Relaxed structures from a DFT study of these cases:
- interstitial Nb in Al3Nb (I4/mmm)
- Al vacancy in Al3Nb (I4/mmm)
- Nb on Al's site in Al3Nb (I4/mmm)
- interstitial Al in Al3Nb (I4/mmm)
- Nb vacancy in Al3Nb (I4/mmm)
- Al on Nb's site in Al3Nb (I4/mmm)

They can include metastable forms and reference structures, such as a clean host or a free molecule. Learned potentials proposed many of the starting structures, and made any amorphous part.

A periodic cell (Al192Nb63), relaxed in r2SCAN:
255
Lattice="0 0 -17.1583 0 -15.3384 8.5792 -15.3384 0 8.5792" pbc="T T T"
Al 0 -1.933 -14.998
Al -1.933 0 -14.998
Nb -1.918 -5.753 -12.866
Al 0 -3.837 -12.879
Nb -5.753 -1.918 -12.866
Nb -1.912 -1.912 -12.876
Al -3.837 0 -12.879
Al 0 0 -12.939
Al 0 -9.593 -10.731
Al -1.918 -7.672 -10.724
Al -3.834 -5.752 -10.724
Al 0 -5.754 -10.724
Al -5.752 -3.834 -10.724
Al -1.916 -3.837 -10.723
Al -7.672 -1.918 -10.724
Al -3.837 -1.916 -10.723
Al 0 -1.914 -10.724
Al -9.593 0 -10.731
Al -5.754 0 -10.724
Al -1.914 0 -10.724
Nb 0 -11.517 -8.579
Al -1.921 -9.592 -8.579
Nb -3.834 -7.67 -8.579
Nb 0 -7.682 -8.579
Al -5.752 -5.752 -8.579
Al -1.917 -5.756 -8.579
Nb -7.67 -3.834 -8.579
Nb -3.834 -3.834 -8.579
Nb 0 -3.835 -8.579
Al -9.592 -1.921 -8.579
Al -5.756 -1.917 -8.579
Al -1.918 -1.918 -8.579
Nb -11.517 0 -8.579
Nb -7.682 0 -8.579
Nb -3.835 0 -8.579
Nb 0 0 -8.579
Al -3.833 -13.415 -6.445
Al 0 -13.405 -6.419
Al -5.752 -11.504 -6.435
Al -1.924 -11.505 -6.445
Al -7.669 -9.586 -6.435
Al -3.834 -9.587 -6.435
Al 0 -9.593 -6.428
Al -9.586 -7.669 -6.435
Al -5.752 -7.67 -6.435
Al -1.918 -7.672 -6.434
Al -11.504 -5.752 -6.435
Al -7.67 -5.752 -6.435
Al -3.834 -5.752 -6.435
Al 0 -5.754 -6.434
Al -13.415 -3.833 -6.445
Al -9.587 -3.834 -6.435
Al -5.752 -3.834 -6.435
Al -1.916 -3.837 -6.436
Al -11.505 -1.924 -6.445
Al -7.672 -1.918 -6.434
Al -3.837 -1.916 -6.436
Al 0 -1.914 -6.434
Al -13.405 0 -6.419
Al -9.593 0 -6.428
Al -5.754 0 -6.434
Al -1.914 0 -6.434
Nb -5.753 -13.421 -4.287
Nb -1.912 -13.426 -4.297
Al -7.669 -11.503 -4.29
Al -3.832 -11.507 -4.293
Al 0 -11.501 -4.3
Nb -9.588 -9.588 -4.289
Nb -5.751 -9.588 -4.29
Nb -1.918 -9.585 -4.287
Al -11.503 -7.669 -4.29
Al -7.669 -7.669 -4.29
Al -3.836 -7.669 -4.29
Al 0 -7.669 -4.29
Nb -13.421 -5.753 -4.287
Nb -9.588 -5.751 -4.29
Nb -5.751 -5.751 -4.289
Nb -1.918 -5.753 -4.292
Al -11.507 -3.832 -4.293
Al -7.669 -3.836 -4.29
Al -3.832 -3.832 -4.286
Al 0 -3.837 -4.279
Nb -13.426 -1.912 -4.297
Nb -9.585 -1.918 -4.287
Nb -5.753 -1.918 -4.292
Nb -1.912 -1.912 -4.282
Al -11.501 0 -4.3
Al -7.669 0 -4.29
Al -3.837 0 -4.279
Al 0 0 -4.22
Al 0 -5.745 -2.152
Al 0 -1.933 -2.16
Al -5.745 0 -2.152
Al -1.933 0 -2.16
Al -11.505 -13.415 -2.134
Al -7.672 -13.421 -2.145
Al -3.837 -13.422 -2.144
Al 0 -13.424 -2.145
Al -13.415 -11.505 -2.134
Al -9.587 -11.504 -2.145
Al -5.752 -11.504 -2.145
Al -1.916 -11.501 -2.144
Al -11.504 -9.587 -2.145
Al -7.67 -9.586 -2.144
Al -3.834 -9.586 -2.145
Al 0 -9.584 -2.145
Al -13.421 -7.672 -2.145
Al -9.586 -7.67 -2.144
Al -5.752 -7.669 -2.144
Al -1.918 -7.666 -2.145
Al -11.504 -5.752 -2.145
Al -7.669 -5.752 -2.144
Al -3.834 -5.752 -2.145
Al -13.422 -3.837 -2.144
Al -9.586 -3.834 -2.145
Al -5.752 -3.834 -2.145
Al -1.924 -3.833 -2.134
Al -11.501 -1.916 -2.144
Al -7.666 -1.918 -2.145
Al -3.833 -1.924 -2.134
Al -13.424 0 -2.145
Al -9.584 0 -2.145
Al -13.51 -13.51 0
Al -9.592 -13.418 0
Al -5.756 -13.422 0
Al -1.918 -13.42 0
Nb -11.514 -11.514 0
Nb -7.67 -11.505 0
Nb -3.834 -11.504 0
Nb 0 -11.503 0
Al -13.418 -9.592 0
Al -9.591 -9.591 0
Al -5.752 -9.586 0
Al -1.917 -9.582 0
Nb -11.505 -7.67 0
Nb -7.669 -7.669 0
Nb -3.834 -7.668 0
Nb 0 -7.656 0
Al -13.422 -5.756 0
Al -9.586 -5.752 0
Al -5.747 -5.747 0
Al -1.921 -5.747 0
Nb -11.504 -3.834 0
Nb -7.668 -3.834 0
Nb -3.824 -3.824 0
Nb 0 -3.821 0
Al -13.42 -1.918 0
Al -9.582 -1.917 0
Al -5.747 -1.921 0
Al -1.828 -1.828 0
Nb -11.503 0 0
Nb -7.656 0 0
Nb -3.821 0 0
Al -11.505 -13.415 2.134
Al -7.672 -13.421 2.145
Al -3.837 -13.422 2.144
Al 0 -13.424 2.145
Al -13.415 -11.505 2.134
Al -9.587 -11.504 2.145
Al -5.752 -11.504 2.145
Al -1.916 -11.501 2.144
Al -11.504 -9.587 2.145
Al -7.67 -9.586 2.144
Al -3.834 -9.586 2.145
Al 0 -9.584 2.145
Al -13.421 -7.672 2.145
Al -9.586 -7.67 2.144
Al -5.752 -7.669 2.144
Al -1.918 -7.666 2.145
Al -11.504 -5.752 2.145
Al -7.669 -5.752 2.144
Al -3.834 -5.752 2.145
Al -13.422 -3.837 2.144
Al -9.586 -3.834 2.145
Al -5.752 -3.834 2.145
Al -1.924 -3.833 2.134
Al -11.501 -1.916 2.144
Al -7.666 -1.918 2.145
Al -3.833 -1.924 2.134
Al -13.424 0 2.145
Al -9.584 0 2.145
Al 0 -5.745 2.152
Al -5.745 0 2.152
Nb -13.426 -13.426 4.282
Nb -9.585 -13.421 4.292
Nb -5.753 -13.421 4.287
Nb -1.912 -13.426 4.297
Al -11.507 -11.507 4.286
Al -7.669 -11.503 4.29
Al -3.832 -11.507 4.293
Al 0 -11.501 4.3
Nb -13.421 -9.585 4.292
Nb -9.588 -9.588 4.289
Nb -5.751 -9.588 4.29
Nb -1.918 -9.585 4.287
Al -11.503 -7.669 4.29
Al -7.669 -7.669 4.29
Al -3.836 -7.669 4.29
Al 0 -7.669 4.29
Nb -13.421 -5.753 4.287
Nb -9.588 -5.751 4.29
Nb -5.751 -5.751 4.289
Al -11.507 -3.832 4.293
Al -7.669 -3.836 4.29
Al -3.832 -3.832 4.286
Nb -13.426 -1.912 4.297
Nb -9.585 -1.918 4.287
Al -11.501 0 4.3
Al -7.669 0 4.29
Al -11.501 -13.422 6.436
Al -7.666 -13.421 6.434
Al -3.833 -13.415 6.445
Al 0 -13.405 6.419
Al -13.422 -11.501 6.436
Al -9.586 -11.504 6.435
Al -5.752 -11.504 6.435
Al -1.924 -11.505 6.445
Al -11.504 -9.586 6.435
Al -7.669 -9.586 6.435
Al -3.834 -9.587 6.435
Al -13.421 -7.666 6.434
Al -9.586 -7.669 6.435
Al -5.752 -7.67 6.435
Al -11.504 -5.752 6.435
Al -7.67 -5.752 6.435
Al -13.415 -3.833 6.445
Al -9.587 -3.834 6.435
Al -11.505 -1.924 6.445
Al -13.405 0 6.419
Al -1.828 -13.51 8.579
Al -13.42 -13.42 8.579
Al -9.582 -13.422 8.579
Al -5.747 -13.418 8.579
Nb -11.504 -11.504 8.579
Nb -7.668 -11.505 8.579
Nb -3.824 -11.514 8.579
Al -13.422 -9.582 8.579
Al -9.586 -9.586 8.579
Al -5.747 -9.591 8.579
Nb -11.505 -7.668 8.579
Nb -7.669 -7.669 8.579
Al -13.418 -5.747 8.579
Al -9.591 -5.747 8.579
Nb -11.514 -3.824 8.579
Al -13.51 -1.828 8.579
Al -11.501 -13.422 10.723
Al -7.666 -13.421 10.724
Al -13.422 -11.501 10.723
Al -9.586 -11.504 10.724
Al -11.504 -9.586 10.724
Al -13.421 -7.666 10.724
Nb -13.426 -13.426 12.876
Nb -9.585 -13.421 12.866
Al -11.507 -11.507 12.873
Nb -13.421 -9.585 12.866

A periodic cell (Al193Nb63), relaxed in r2SCAN:
256
Lattice="0 0 -17.1583 0 -15.3384 8.5792 -15.3384 0 8.5792" pbc="T T T"
Al 0 -1.961 -15.019
Al -1.961 0 -15.019
Al 0 -3.844 -12.869
Nb -1.91 -1.91 -12.9
Al -3.844 0 -12.869
Al 0 0 -12.886
Al 0 -9.584 -10.73
Al -1.92 -7.669 -10.725
Al -3.836 -5.752 -10.724
Al 0 -5.754 -10.726
Al -5.752 -3.836 -10.724
Al -1.917 -3.836 -10.726
Al -7.669 -1.92 -10.725
Al -3.836 -1.917 -10.726
Al 0 -1.915 -10.729
Al -9.584 0 -10.73
Al -5.754 0 -10.726
Al -1.915 0 -10.729
Nb 0 -11.497 -8.579
Al -1.927 -9.575 -8.579
Nb -3.836 -7.665 -8.579
Nb 0 -7.676 -8.579
Al -5.75 -5.75 -8.579
Al -1.917 -5.751 -8.579
Nb -7.665 -3.836 -8.579
Nb -3.83 -3.83 -8.579
Nb 0 -3.831 -8.579
Al -9.575 -1.927 -8.579
Al -5.751 -1.917 -8.579
Al -1.916 -1.916 -8.579
Nb -11.497 0 -8.579
Nb -7.676 0 -8.579
Nb -3.831 0 -8.579
Nb 0 0 -8.579
Al -3.851 -13.406 -6.442
Al 0 -13.377 -6.44
Al -5.76 -11.496 -6.433
Al -1.933 -11.487 -6.442
Al -7.672 -9.584 -6.434
Al -3.843 -9.578 -6.433
Al 0 -9.584 -6.428
Al -9.584 -7.672 -6.434
Al -5.754 -7.667 -6.434
Al -1.92 -7.669 -6.434
Al -11.496 -5.76 -6.433
Al -7.667 -5.754 -6.434
Al -3.836 -5.752 -6.434
Al 0 -5.754 -6.433
Al -13.406 -3.851 -6.442
Al -9.578 -3.843 -6.433
Al -5.752 -3.836 -6.434
Al -1.917 -3.836 -6.432
Al -11.487 -1.933 -6.442
Al -7.669 -1.92 -6.434
Al -3.836 -1.917 -6.432
Al 0 -1.915 -6.43
Al -13.377 0 -6.44
Al -9.584 0 -6.428
Al -5.754 0 -6.433
Al -1.915 0 -6.43
Nb -5.753 -13.419 -4.289
Nb -1.91 -13.429 -4.32
Al -7.669 -11.501 -4.29
Al -3.834 -11.505 -4.291
Al 0 -11.494 -4.29
Nb -9.587 -9.587 -4.291
Nb -5.751 -9.587 -4.289
Nb -1.919 -9.585 -4.289
Al -11.501 -7.669 -4.29
Al -7.669 -7.669 -4.29
Al -3.837 -7.669 -4.29
Al 0 -7.669 -4.29
Nb -13.419 -5.753 -4.289
Nb -9.587 -5.751 -4.289
Nb -5.751 -5.751 -4.291
Nb -1.919 -5.753 -4.291
Al -11.505 -3.834 -4.291
Al -7.669 -3.837 -4.29
Al -3.834 -3.834 -4.289
Al 0 -3.844 -4.289
Nb -13.429 -1.91 -4.32
Nb -9.585 -1.919 -4.289
Nb -5.753 -1.919 -4.291
Nb -1.91 -1.91 -4.259
Al -11.494 0 -4.29
Al -7.669 0 -4.29
Al -3.844 0 -4.289
Al 0 0 -4.272
Al 0 -5.754 -2.151
Al -5.754 0 -2.151
Al -11.487 -13.406 -2.137
Al -7.669 -13.418 -2.146
Al -3.836 -13.422 -2.147
Al 0 -13.423 -2.15
Al -13.406 -11.487 -2.137
Al -9.578 -11.496 -2.146
Al -5.752 -11.503 -2.145
Al -1.917 -11.502 -2.147
Al -11.496 -9.578 -2.146
Al -7.667 -9.584 -2.145
Al -3.836 -9.587 -2.145
Al 0 -9.584 -2.147
Al -13.418 -7.669 -2.146
Al -9.584 -7.667 -2.145
Al -5.754 -7.672 -2.145
Al -1.92 -7.67 -2.146
Al -11.503 -5.752 -2.145
Al -7.672 -5.754 -2.145
Al -3.843 -5.76 -2.146
Al -1.933 -3.851 -2.137
Al -13.422 -3.836 -2.147
Al -9.587 -3.836 -2.145
Al -5.76 -3.843 -2.146
Al 0 -1.961 -2.139
Al -11.502 -1.917 -2.147
Al -7.67 -1.92 -2.146
Al -3.851 -1.933 -2.137
Al -13.423 0 -2.15
Al -9.584 0 -2.147
Al -1.961 0 -2.139
Al -13.397 -13.397 0
Al -9.575 -13.411 0
Al -5.751 -13.421 0
Al -1.916 -13.423 0
Nb -11.489 -11.489 0
Nb -7.665 -11.502 0
Nb -3.83 -11.509 0
Nb 0 -11.508 0
Al -13.411 -9.575 0
Al -9.579 -9.579 0
Al -5.75 -9.588 0
Al -1.917 -9.587 0
Nb -11.502 -7.665 0
Nb -7.669 -7.669 0
Nb -3.836 -7.673 0
Nb 0 -7.662 0
Al -13.421 -5.751 0
Al -9.588 -5.75 0
Al -5.759 -5.759 0
Al -1.927 -5.763 0
Nb -11.509 -3.83 0
Nb -7.673 -3.836 0
Nb -3.849 -3.849 0
Nb 0 -3.841 0
Al -13.423 -1.916 0
Al -9.587 -1.917 0
Al -5.763 -1.927 0
Al -1.942 -1.942 0
Nb -11.508 0 0
Nb -7.662 0 0
Nb -3.841 0 0
Al 0 0 0
Al -11.487 -13.406 2.137
Al -7.669 -13.418 2.146
Al -3.836 -13.422 2.147
Al 0 -13.423 2.15
Al -13.406 -11.487 2.137
Al -9.578 -11.496 2.146
Al -5.752 -11.503 2.145
Al -1.917 -11.502 2.147
Al -11.496 -9.578 2.146
Al -7.667 -9.584 2.145
Al -3.836 -9.587 2.145
Al 0 -9.584 2.147
Al -13.418 -7.669 2.146
Al -9.584 -7.667 2.145
Al -5.754 -7.672 2.145
Al -1.92 -7.67 2.146
Al -11.503 -5.752 2.145
Al -7.672 -5.754 2.145
Al -3.843 -5.76 2.146
Al -1.933 -3.851 2.137
Al -13.422 -3.836 2.147
Al -9.587 -3.836 2.145
Al -5.76 -3.843 2.146
Al -11.502 -1.917 2.147
Al -7.67 -1.92 2.146
Al -3.851 -1.933 2.137
Al -13.423 0 2.15
Al -9.584 0 2.147
Al 0 -5.754 2.151
Al -5.754 0 2.151
Nb -13.429 -13.429 4.259
Nb -9.585 -13.419 4.291
Nb -5.753 -13.419 4.289
Nb -1.91 -13.429 4.32
Al -11.505 -11.505 4.289
Al -7.669 -11.501 4.29
Al -3.834 -11.505 4.291
Al 0 -11.494 4.29
Nb -13.419 -9.585 4.291
Nb -9.587 -9.587 4.291
Nb -5.751 -9.587 4.289
Nb -1.919 -9.585 4.289
Al -11.501 -7.669 4.29
Al -7.669 -7.669 4.29
Al -3.837 -7.669 4.29
Al 0 -7.669 4.29
Nb -13.419 -5.753 4.289
Nb -9.587 -5.751 4.289
Nb -5.751 -5.751 4.291
Nb -1.919 -5.753 4.291
Al -11.505 -3.834 4.291
Al -7.669 -3.837 4.29
Al -3.834 -3.834 4.289
Nb -13.429 -1.91 4.32
Nb -9.585 -1.919 4.289
Nb -5.753 -1.919 4.291
Al -11.494 0 4.29
Al -7.669 0 4.29
Al -11.502 -13.422 6.432
Al -7.67 -13.418 6.434
Al -3.851 -13.406 6.442
Al 0 -13.377 6.44
Al -13.422 -11.502 6.432
Al -9.587 -11.503 6.434
Al -5.76 -11.496 6.433
Al -1.933 -11.487 6.442
Al -11.503 -9.587 6.434
Al -7.672 -9.584 6.434
Al -3.843 -9.578 6.433
Al -13.418 -7.67 6.434
Al -9.584 -7.672 6.434
Al -5.754 -7.667 6.434
Al -11.496 -5.76 6.433
Al -7.667 -5.754 6.434
Al -13.406 -3.851 6.442
Al -9.578 -3.843 6.433
Al -11.487 -1.933 6.442
Al -13.377 0 6.44
Al -13.423 -13.423 8.579
Al -9.587 -13.421 8.579
Al -5.763 -13.411 8.579
Al -1.942 -13.397 8.579
Nb -11.509 -11.509 8.579
Nb -7.673 -11.502 8.579
Nb -3.849 -11.489 8.579
Al -13.421 -9.587 8.579
Al -9.588 -9.588 8.579
Al -5.759 -9.579 8.579
Nb -11.502 -7.673 8.579
Nb -7.669 -7.669 8.579
Al -13.411 -5.763 8.579
Al -9.579 -5.759 8.579
Nb -11.489 -3.849 8.579
Al -13.397 -1.942 8.579
Al -11.502 -13.422 10.726
Al -7.67 -13.418 10.725
Al -13.422 -11.502 10.726
Al -9.587 -11.503 10.724
Al -11.503 -9.587 10.724
Al -13.418 -7.67 10.725
Nb -13.429 -13.429 12.9
Nb -9.585 -13.419 12.868
Al -11.505 -11.505 12.87
Nb -13.419 -9.585 12.868

A periodic cell (Al191Nb65), relaxed in r2SCAN:
256
Lattice="0 0 -17.1583 0 -15.3384 8.5792 -15.3384 0 8.5792" pbc="T T T"
Al -1.917 -0.035 -15.036
Al 0.001 -7.668 -12.867
Al 0.001 -3.835 -12.871
Nb -1.917 -1.913 -12.878
Al -3.838 -0.004 -12.877
Al -1.917 -7.663 -10.721
Al -3.836 -5.749 -10.723
Al 0.001 -5.749 -10.723
Al -5.752 -3.834 -10.724
Al -1.917 -3.833 -10.724
Al -7.668 -1.918 -10.724
Al -3.835 -1.917 -10.726
Al 0 -1.917 -10.726
Al -9.584 -0.001 -10.723
Al -5.751 0 -10.726
Al -1.917 -9.577 -8.579
Nb -3.837 -7.661 -8.579
Al -5.754 -5.747 -8.579
Al -1.917 -5.747 -8.579
Nb -7.668 -3.834 -8.579
Nb -3.833 -3.831 -8.579
Nb -0.001 -3.831 -8.579
Al -9.582 -1.919 -8.579
Al -5.75 -1.916 -8.579
Al -1.917 -1.914 -8.579
Nb -11.496 -0.002 -8.579
Nb -7.665 0.001 -8.579
Al -3.87 -13.421 -6.457
Al -1.917 -11.469 -6.457
Al -5.768 -11.489 -6.436
Al -7.678 -9.579 -6.432
Al -3.85 -9.57 -6.436
Al -9.589 -7.667 -6.434
Al -5.759 -7.661 -6.432
Al -1.917 -7.663 -6.437
Al -11.501 -5.754 -6.434
Al -7.672 -5.749 -6.434
Al -3.836 -5.749 -6.435
Al 0.001 -5.749 -6.435
Al -13.414 -3.843 -6.432
Al -9.584 -3.837 -6.434
Al -5.752 -3.834 -6.434
Al -1.917 -3.833 -6.434
Al -15.323 -1.934 -6.436
Al -11.495 -1.925 -6.432
Al -7.668 -1.918 -6.434
Al -3.835 -1.917 -6.433
Al 0 -1.917 -6.433
Al -13.405 -0.015 -6.436
Al -9.584 -0.001 -6.435
Al -5.751 0 -6.433
Nb -5.748 -13.421 -4.299
Nb -1.917 -13.421 -4.331
Al -11.503 -11.503 -4.287
Al -7.67 -11.503 -4.292
Al -3.838 -11.5 -4.298
Nb -9.586 -9.585 -4.29
Nb -5.756 -9.583 -4.285
Nb -1.917 -9.591 -4.299
Al -11.502 -7.667 -4.292
Al -7.671 -7.667 -4.287
Al -3.835 -7.668 -4.292
Al 0.001 -7.668 -4.292
Nb -13.42 -5.752 -4.29
Nb -9.586 -5.752 -4.29
Nb -5.753 -5.752 -4.29
Nb -1.917 -5.752 -4.29
Al -11.502 -3.837 -4.287
Al -7.671 -3.837 -4.292
Al -3.835 -3.835 -4.287
Al 0.001 -3.835 -4.287
Nb -13.417 -1.921 -4.285
Nb -9.586 -1.918 -4.29
Nb -5.756 -1.921 -4.294
Nb -1.917 -1.913 -4.28
Al -15.335 -0.004 -4.298
Al -11.503 -0.001 -4.292
Al -7.67 -0.001 -4.287
Al -3.838 -0.004 -4.282
Al -1.917 -15.336 -2.153
Al -3.833 -13.421 -2.153
Al -0.002 -13.421 -2.153
Al -1.917 -11.506 -2.153
Al -11.498 -13.421 -2.142
Al -7.668 -13.421 -2.145
Al -13.405 -11.489 -2.143
Al -9.584 -11.503 -2.144
Al -5.751 -11.504 -2.146
Al -15.323 -9.57 -2.143
Al -11.495 -9.579 -2.147
Al -7.668 -9.586 -2.145
Al -3.835 -9.587 -2.146
Al 0 -9.587 -2.146
Al -13.414 -7.661 -2.147
Al -9.584 -7.667 -2.145
Al -5.752 -7.67 -2.145
Al -1.917 -7.67 -2.145
Al -7.672 -5.754 -2.145
Al -3.836 -5.754 -2.144
Al 0.001 -5.754 -2.144
Al -11.501 -5.749 -2.145
Al -13.421 -3.834 -2.145
Al -9.589 -3.837 -2.145
Al -5.759 -3.843 -2.147
Al -1.917 -3.841 -2.142
Al -11.505 -1.918 -2.145
Al -7.678 -1.925 -2.147
Al -3.85 -1.934 -2.143
Al -13.422 0 -2.146
Al -9.589 -0.001 -2.144
Al -5.768 -0.015 -2.143
Al -1.917 -0.035 -2.122
Nb -3.831 -15.335 0
Nb -0.003 -15.335 0
Al -13.412 -13.421 0
Al -9.582 -13.421 0
Al -5.749 -13.421 0
Al -1.917 -13.421 0
Nb -11.496 -11.502 0
Nb -7.665 -11.505 0
Nb -3.831 -11.507 0
Nb -0.003 -11.507 0
Nb -15.284 -11.449 0
Al -13.396 -9.561 0
Al -9.582 -9.585 0
Al -5.75 -9.588 0
Al -1.917 -9.59 0
Nb -15.336 -7.661 0
Nb -11.496 -7.661 0
Nb -7.668 -7.67 0
Nb -3.833 -7.673 0
Nb -0.001 -7.673 0
Al -9.586 -5.752 0
Al -5.754 -5.757 0
Al -1.917 -5.756 0
Al -13.419 -5.747 0
Nb -11.505 -3.834 0
Nb -7.677 -3.843 0
Nb -3.837 -3.843 0
Al -13.423 -1.916 0
Al -9.591 -1.919 0
Al -5.777 -1.942 0
Al -1.917 -1.927 0
Nb -3.889 -0.055 0
Nb -11.508 0.001 0
Nb -7.677 -0.002 0
Al -15.303 -13.421 2.122
Al -11.498 -13.421 2.142
Al -7.668 -13.421 2.145
Al -13.405 -11.489 2.143
Al -9.584 -11.503 2.144
Al -5.751 -11.504 2.146
Al -15.323 -9.57 2.143
Al -11.495 -9.579 2.147
Al -7.668 -9.586 2.145
Al -3.835 -9.587 2.146
Al 0 -9.587 2.146
Al -13.414 -7.661 2.147
Al -9.584 -7.667 2.145
Al -5.752 -7.67 2.145
Al -1.917 -7.67 2.145
Al -7.672 -5.754 2.145
Al -3.836 -5.754 2.144
Al 0.001 -5.754 2.144
Al -11.501 -5.749 2.145
Al -13.421 -3.834 2.145
Al -9.589 -3.837 2.145
Al -5.759 -3.843 2.147
Al -1.917 -3.841 2.142
Al -11.505 -1.918 2.145
Al -7.678 -1.925 2.147
Al -3.85 -1.934 2.143
Al -13.422 0 2.146
Al -9.589 -0.001 2.144
Al -5.768 -0.015 2.143
Al -1.917 -15.336 2.153
Al -3.833 -13.421 2.153
Al -0.002 -13.421 2.153
Al -1.917 -11.506 2.153
Nb -13.425 -13.421 4.28
Nb -9.586 -13.421 4.29
Nb -5.748 -13.421 4.299
Nb -1.917 -13.421 4.331
Al -15.335 -11.5 4.282
Al -11.503 -11.503 4.287
Al -7.67 -11.503 4.292
Al -3.838 -11.5 4.298
Nb -13.417 -9.583 4.294
Nb -9.586 -9.585 4.29
Nb -5.756 -9.583 4.285
Nb -1.917 -9.591 4.299
Al -11.502 -7.667 4.292
Al -7.671 -7.667 4.287
Al -3.835 -7.668 4.292
Nb -13.42 -5.752 4.29
Nb -9.586 -5.752 4.29
Nb -5.753 -5.752 4.29
Nb -1.917 -5.752 4.29
Al -11.502 -3.837 4.287
Al -7.671 -3.837 4.292
Al -3.835 -3.835 4.287
Nb -13.417 -1.921 4.285
Nb -9.586 -1.918 4.29
Nb -5.756 -1.921 4.294
Al -15.335 -0.004 4.298
Al -11.503 -0.001 4.292
Al -7.67 -0.001 4.287
Al -11.505 -13.421 6.434
Al -7.675 -13.421 6.437
Al -13.422 -11.504 6.433
Al -9.589 -11.503 6.435
Al -5.768 -11.489 6.436
Al -11.505 -9.586 6.434
Al -7.678 -9.579 6.432
Al -3.85 -9.57 6.436
Al -13.421 -7.67 6.434
Al -9.589 -7.667 6.434
Al -5.759 -7.661 6.432
Al -11.501 -5.754 6.434
Al -7.672 -5.749 6.434
Al -13.414 -3.843 6.432
Al -9.584 -3.837 6.434
Al -15.323 -1.934 6.436
Al -11.495 -1.925 6.432
Al -13.405 -0.015 6.436
Al -3.87 -13.421 6.457
Al -1.917 -11.469 6.457
Al -13.424 -13.421 8.579
Al -9.591 -13.421 8.579
Al -5.761 -13.421 8.579
Nb -1.917 -13.421 8.579
Nb -11.508 -11.505 8.579
Nb -7.677 -11.502 8.579
Nb -3.889 -11.449 8.579
Al -13.423 -9.588 8.579
Al -9.591 -9.585 8.579
Al -5.777 -9.561 8.579
Nb -11.505 -7.67 8.579
Nb -7.677 -7.661 8.579
Al -13.419 -5.757 8.579
Al -9.586 -5.752 8.579
Nb -15.336 -3.843 8.579
Nb -11.496 -3.843 8.579
Al -13.396 -1.942 8.579
Nb -15.284 -0.055 8.579
Al -11.505 -13.421 10.724
Al -7.675 -13.421 10.721
Al -13.422 -11.504 10.726
Al -9.589 -11.503 10.723
Al -11.505 -9.586 10.724
Al -13.421 -7.67 10.724
Nb -13.425 -13.421 12.878
Nb -9.586 -13.421 12.869
Al -15.335 -11.5 12.877
Nb -13.417 -9.583 12.864
Al -15.303 -13.421 15.036
